Relaxed crystal structures

Ti3S4F (P63/mmc), relaxed in r2SCAN+rVV10:
{"group": "P6_3/mmc", "cell": {"a": 3.505, "c": 26.999}, "sites": [["Ti", "2b", 0, 0, 0.25], ["Ti", "4f", "1/3", "2/3", 0.6053], ["S", "4e", 0, 0, 0.1595], ["S", "4f", "1/3", "2/3", 0.0566], ["F", "2c", "1/3", "2/3", 0.25]]}

Ti3S4F (P-3c1), relaxed in r2SCAN+rVV10:
{"group": "P-3c1", "cell": {"a": 5.856, "c": 27.386}, "sites": [["Ti", "2b", 0, 0, 0], ["Ti", "4c", 0, 0, 0.1046], ["Ti", "4d", "1/3", "2/3", 0.106], ["Ti", "4d", "2/3", "1/3", 0.1067], ["Ti", "4d", "1/3", "2/3", 0.2132], ["S", "12g", 0.6641, 0.0029, 0.0521], ["S", "12g", 0.3293, -0.0004, 0.159], ["F", "6f", 0.5817, 0, 0.25]]}

Ti3S4F (C2/m), relaxed in r2SCAN+rVV10:
{"group": "C2/m", "cell": {"a": 11.724, "b": 3.454, "c": 8.389, "beta": 128.12}, "sites": [["Ti", "2a", 0, 0, 0], ["Ti", "4i", 0.8147, 0, 0.2193], ["S", "4i", 0.2354, 0, 0.3248], ["S", "4i", 0.4201, 0, 0.1253], ["F", "2c", 0, 0, 0.5]]}

Ti3S4F (P1), relaxed in r2SCAN+rVV10:
{"group": "P1", "cell": {"a": 5.864, "b": 5.856, "c": 13.842, "alpha": 85.91, "beta": 98.1, "gamma": 120.13}, "sites": [["F", "1a", 0.58, 0, 0], ["F", "1a", -0.0024, 0.5783, 0.003], ["F", "1a", 0.4193, 0.4111, 0.0014], ["Ti", "1a", 0.6973, 0.3339, 0.0737], ["S", "1a", 0.3977, -0.001, 0.1837], ["S", "1a", 0.0649, 0.3265, 0.1834], ["S", "1a", 0.7341, 0.667, 0.1832], ["Ti", "1a", 0.1013, -0.003, 0.2905], ["Ti", "1a", 0.4335, 0.663, 0.2896], ["Ti", "1a", 0.7701, 0.3335, 0.2904], ["S", "1a", 0.8029, -0.0043, 0.3963], ["S", "1a", 0.1395, 0.6663, 0.3969], ["S", "1a", 0.4687, 0.3314, 0.3965], ["Ti", "1a", 0.1754, -0.0019, 0.5139], ["S", "1a", 0.5472, 0.0007, 0.6031], ["S", "1a", 0.2073, 0.34, 0.6025], ["S", "1a", 0.8632, 0.6556, 0.6029], ["Ti", "1a", 0.9026, -0.0012, 0.7076], ["Ti", "1a", 0.2416, 0.6562, 0.7078], ["Ti", "1a", 0.5803, 0.3392, 0.7105], ["S", "1a", 0.2696, -0.0061, 0.813], ["S", "1a", 0.6136, 0.6717, 0.8174], ["S", "1a", 0.9446, 0.3304, 0.8177], ["Ti", "1a", 0.3162, 0.6624, 0.9268]]}

Ti3S4F (P1), relaxed in r2SCAN+rVV10:
{"group": "P1", "cell": {"a": 5.856, "b": 5.857, "c": 13.662, "alpha": 94.07, "beta": 81.94, "gamma": 120.06}, "sites": [["F", "1a", 0.58, 0, 0], ["F", "1a", 0.0089, 0.5804, 0.0007], ["F", "1a", 0.4272, 0.4249, -0.0001], ["Ti", "1a", 0.6484, 0.3332, 0.0816], ["S", "1a", 0.2711, 0.0002, 0.1807], ["S", "1a", 0.9504, 0.3278, 0.1804], ["S", "1a", 0.621, 0.6734, 0.1808], ["Ti", "1a", 0.5759, -0.0064, 0.2867], ["Ti", "1a", 0.9195, 0.671, 0.2885], ["Ti", "1a", 0.2394, 0.337, 0.2889], ["S", "1a", 0.8748, 0.0016, 0.3969], ["S", "1a", 0.2109, 0.6697, 0.3978], ["S", "1a", 0.5444, 0.3333, 0.3937], ["Ti", "1a", 0.5064, 0.0051, 0.5154], ["S", "1a", 0.1354, 0.004, 0.6046], ["S", "1a", 0.8177, 0.3483, 0.6019], ["S", "1a", 0.4723, 0.6635, 0.608], ["Ti", "1a", 0.7853, 0.0164, 0.7107], ["Ti", "1a", 0.0823, 0.6513, 0.7138], ["Ti", "1a", 0.4452, 0.3425, 0.7124], ["S", "1a", 0.397, -0.0008, 0.8163], ["S", "1a", 0.7455, 0.6801, 0.8223], ["S", "1a", 0.0684, 0.3245, 0.8223], ["Ti", "1a", 0.3675, 0.6625, 0.9182]]}

Ti3S4F (P1), relaxed in r2SCAN+rVV10:
{"group": "P1", "cell": {"a": 5.874, "b": 5.877, "c": 40.673, "alpha": 91.3, "beta": 87.31, "gamma": 120}, "sites": [["F", "1a", 0.55, 0, 0], ["F", "1a", 0.0151, 0.5577, -0.0003], ["F", "1a", 0.4757, 0.4611, -0.0008], ["Ti", "1a", 0.6695, 0.3426, 0.0247], ["F", "1a", 0.7766, 0.6878, 0.0483], ["F", "1a", 0.313, 0.1164, 0.0481], ["F", "1a", 0.877, 0.2287, 0.0482], ["Ti", "1a", 0.9857, 0.006, 0.0751], ["S", "1a", 0.6418, 0.0087, 0.1123], ["S", "1a", 0.9777, 0.6777, 0.1122], ["S", "1a", 0.3063, 0.346, 0.1122], ["Ti", "1a", 0.9646, 0.0101, 0.1485], ["Ti", "1a", 0.2978, 0.676, 0.1482], ["Ti", "1a", 0.6316, 0.3455, 0.1479], ["S", "1a", 0.2881, 0.0104, 0.1838], ["S", "1a", 0.9521, 0.3456, 0.184], ["S", "1a", 0.6173, 0.6749, 0.184], ["Ti", "1a", 0.2728, 0.6769, 0.2234], ["S", "1a", 0.6026, 0.0186, 0.2534], ["S", "1a", 0.9227, 0.6767, 0.2534], ["S", "1a", 0.2605, 0.3347, 0.2534], ["Ti", "1a", 0.2501, 0.0155, 0.2892], ["Ti", "1a", 0.9105, 0.3372, 0.2892], ["Ti", "1a", 0.5914, 0.6764, 0.2886], ["S", "1a", 0.9023, 0.0084, 0.3254], ["S", "1a", 0.2406, 0.6763, 0.3241], ["S", "1a", 0.5701, 0.344, 0.3255], ["Ti", "1a", 0.5591, 0.6762, 0.3642], ["S", "1a", 0.5473, 0.0155, 0.3944], ["S", "1a", 0.8898, 0.6782, 0.3944], ["S", "1a", 0.2058, 0.3367, 0.3944], ["Ti", "1a", 0.8745, 0.0152, 0.4303], ["Ti", "1a", 0.1969, 0.6769, 0.4303], ["Ti", "1a", 0.5362, 0.3364, 0.4296], ["S", "1a", 0.192, 0.0124, 0.4664], ["S", "1a", 0.856, 0.3441, 0.4664], ["S", "1a", 0.5244, 0.6743, 0.4652], ["Ti", "1a", 0.5112, 0.3427, 0.5052], ["S", "1a", 0.499, 0.0016, 0.5354], ["S", "1a", 0.8405, 0.6858, 0.5354], ["S", "1a", 0.1615, 0.3442, 0.5354], ["Ti", "1a", 0.1499, 0.005, 0.5713], ["Ti", "1a", 0.8283, 0.3433, 0.5707], ["Ti", "1a", 0.4883, 0.683, 0.5713], ["S", "1a", 0.8087, 0.0115, 0.6075], ["S", "1a", 0.1404, 0.6754, 0.6074], ["S", "1a", 0.4789, 0.3436, 0.6062], ["Ti", "1a", 0.7973, 0.3432, 0.6462], ["S", "1a", 0.4439, 0.0038, 0.6764], ["S", "1a", 0.7856, 0.6825, 0.6764], ["S", "1a", 0.1283, 0.3455, 0.6764], ["Ti", "1a", 0.7743, 0.0036, 0.7116], ["Ti", "1a", 0.1124, 0.682, 0.7123], ["Ti", "1a", 0.4355, 0.3442, 0.7123], ["S", "1a", 0.0942, 0.0113, 0.7484], ["S", "1a", 0.7625, 0.3413, 0.7473], ["S", "1a", 0.4302, 0.6795, 0.7484], ["Ti", "1a", 0.7491, 0.0104, 0.7874], ["S", "1a", 0.3985, 0.0085, 0.8175], ["S", "1a", 0.7368, 0.6691, 0.8174], ["S", "1a", 0.0808, 0.3519, 0.8173], ["Ti", "1a", 0.0695, 0.0095, 0.8531], ["Ti", "1a", 0.7275, 0.3514, 0.8524], ["Ti", "1a", 0.3835, 0.6667, 0.8535], ["S", "1a", 0.7182, 0.0143, 0.888], ["S", "1a", 0.0394, 0.6703, 0.8898], ["S", "1a", 0.3845, 0.3416, 0.8897], ["Ti", "1a", 0.0379, 0.0098, 0.9249], ["F", "1a", 0.1328, 0.336, 0.9521], ["F", "1a", 0.7048, 0.7992, 0.9514], ["F", "1a", 0.2454, 0.9129, 0.9518], ["Ti", "1a", 0.3519, 0.6765, 0.9753]]}

Ti3S4F (P21/c), relaxed in r2SCAN+rVV10:
{"group": "P2_1/c", "cell": {"a": 11.148, "b": 6.236, "c": 8.762, "beta": 108.44}, "sites": [["Ti", "4e", 0.7754, 0.2207, 0.4793], ["Ti", "4e", 0.8814, 0.7234, 0.8935], ["Ti", "4e", 0.3386, 0.3289, 0.9283], ["F", "4e", 0.0544, 0.8386, 0.9965], ["S", "4e", 0.5697, 0.3437, 0.9475], ["S", "4e", 0.1121, 0.4338, 0.8533], ["S", "4e", 0.6881, 0.908, 0.8601], ["S", "4e", 0.7755, 0.4457, 0.7281]]}

Ti3S4F (P21/c), relaxed in r2SCAN+rVV10:
{"group": "P2_1/c", "cell": {"a": 11.425, "b": 5.83, "c": 8.984, "beta": 115.07}, "sites": [["Ti", "4e", 0.7608, 0.7762, 0.0176], ["Ti", "4e", 0.8702, 0.2488, 0.2038], ["Ti", "4e", 0.3431, 0.7634, 0.1706], ["F", "4e", 0.9394, 0.9109, 0.6675], ["S", "4e", 0.447, 0.4077, 0.6437], ["S", "4e", 0.8724, 0.4112, 0.4637], ["S", "4e", 0.3406, 0.9225, 0.4349], ["S", "4e", 0.7753, 0.9255, 0.2739]]}

Ti3S4F (P1), relaxed in r2SCAN+rVV10:
{"group": "P1", "cell": {"a": 5.888, "b": 5.891, "c": 41.218, "alpha": 91.26, "beta": 87.36, "gamma": 120.01}, "sites": [["F", "1a", 0.577, 0.053, 0], ["F", "1a", 0.9334, 0.5125, 0.0015], ["F", "1a", 0.4717, 0.4029, 0.0026], ["Ti", "1a", 0.6505, 0.3256, 0.0353], ["F", "1a", 0.7439, 0.6668, 0.0569], ["F", "1a", 0.2949, 0.0915, 0.0568], ["F", "1a", 0.8609, 0.207, 0.0556], ["Ti", "1a", 0.9668, -0.0135, 0.0831], ["S", "1a", 0.6224, -0.0123, 0.1188], ["S", "1a", 0.9585, 0.6559, 0.1187], ["S", "1a", 0.2875, 0.3257, 0.1189], ["Ti", "1a", 0.9451, -0.0127, 0.1544], ["Ti", "1a", 0.2786, 0.6566, 0.1544], ["Ti", "1a", 0.611, 0.3234, 0.1541], ["S", "1a", 0.269, -0.0111, 0.1895], ["S", "1a", 0.9332, 0.3246, 0.1894], ["S", "1a", 0.5972, 0.6531, 0.1896], ["Ti", "1a", 0.2535, 0.655, 0.2285], ["S", "1a", 0.5834, -0.0034, 0.2579], ["S", "1a", 0.9037, 0.6546, 0.258], ["S", "1a", 0.2407, 0.3124, 0.258], ["Ti", "1a", 0.2316, -0.0064, 0.2933], ["Ti", "1a", 0.8912, 0.3146, 0.2933], ["Ti", "1a", 0.5706, 0.6542, 0.2926], ["S", "1a", 0.8832, -0.0143, 0.3289], ["S", "1a", 0.2219, 0.654, 0.3277], ["S", "1a", 0.5514, 0.3223, 0.3289], ["Ti", "1a", 0.5406, 0.6539, 0.3672], ["S", "1a", 0.5287, -0.0073, 0.3969], ["S", "1a", 0.8714, 0.6558, 0.3969], ["S", "1a", 0.1875, 0.3147, 0.397], ["Ti", "1a", 0.8559, -0.008, 0.4323], ["Ti", "1a", 0.178, 0.6546, 0.4323], ["Ti", "1a", 0.5182, 0.3143, 0.4316], ["S", "1a", 0.1741, -0.0099, 0.4678], ["S", "1a", 0.8378, 0.3215, 0.4679], ["S", "1a", 0.5061, 0.6514, 0.4667], ["Ti", "1a", 0.4934, 0.3199, 0.5061], ["S", "1a", 0.4813, -0.0211, 0.5358], ["S", "1a", 0.8228, 0.6627, 0.5359], ["S", "1a", 0.1443, 0.3214, 0.5359], ["Ti", "1a", 0.1326, -0.0178, 0.5712], ["Ti", "1a", 0.8112, 0.3205, 0.5705], ["Ti", "1a", 0.4711, 0.6602, 0.5712], ["S", "1a", 0.7917, -0.0112, 0.6068], ["S", "1a", 0.1233, 0.6523, 0.6068], ["S", "1a", 0.4624, 0.3207, 0.6056], ["Ti", "1a", 0.7807, 0.3203, 0.645], ["S", "1a", 0.4276, -0.0188, 0.6749], ["S", "1a", 0.7688, 0.6591, 0.6748], ["S", "1a", 0.1117, 0.3222, 0.6747], ["Ti", "1a", 0.7584, -0.0193, 0.7095], ["Ti", "1a", 0.0957, 0.6579, 0.7101], ["Ti", "1a", 0.418, 0.3212, 0.7102], ["S", "1a", 0.0778, -0.0119, 0.7457], ["S", "1a", 0.7462, 0.3176, 0.7445], ["S", "1a", 0.4142, 0.6566, 0.7457], ["Ti", "1a", 0.7325, -0.0142, 0.7842], ["S", "1a", 0.3859, -0.0092, 0.8137], ["S", "1a", 0.7241, 0.6467, 0.8137], ["S", "1a", 0.0617, 0.3293, 0.8137], ["Ti", "1a", 0.0565, -0.011, 0.8486], ["Ti", "1a", 0.7108, 0.3319, 0.8493], ["Ti", "1a", 0.3713, 0.6472, 0.8482], ["S", "1a", 0.6994, -0.0168, 0.8832], ["S", "1a", 0.0373, 0.6562, 0.885], ["S", "1a", 0.3642, 0.3273, 0.885], ["Ti", "1a", 0.0239, -0.0116, 0.9198], ["F", "1a", 0.7795, 0.6533, 0.9471], ["F", "1a", 0.3315, 0.0791, 0.946], ["F", "1a", 0.9035, 0.1983, 0.9462], ["Ti", "1a", 0.6722, 0.3206, 0.9675]]}

Ti3S4F (C2/m), relaxed in r2SCAN+rVV10:
{"group": "C2/m", "cell": {"a": 13.038, "b": 3.398, "c": 8.478, "beta": 130.77}, "sites": [["Ti", "2a", 0, 0, 0], ["Ti", "4i", 0.1163, 0, 0.4276], ["S", "4i", 0.2423, 0, 0.308], ["S", "4i", 0.4589, 0, 0.1603], ["F", "2c", 0, 0, 0.5]]}
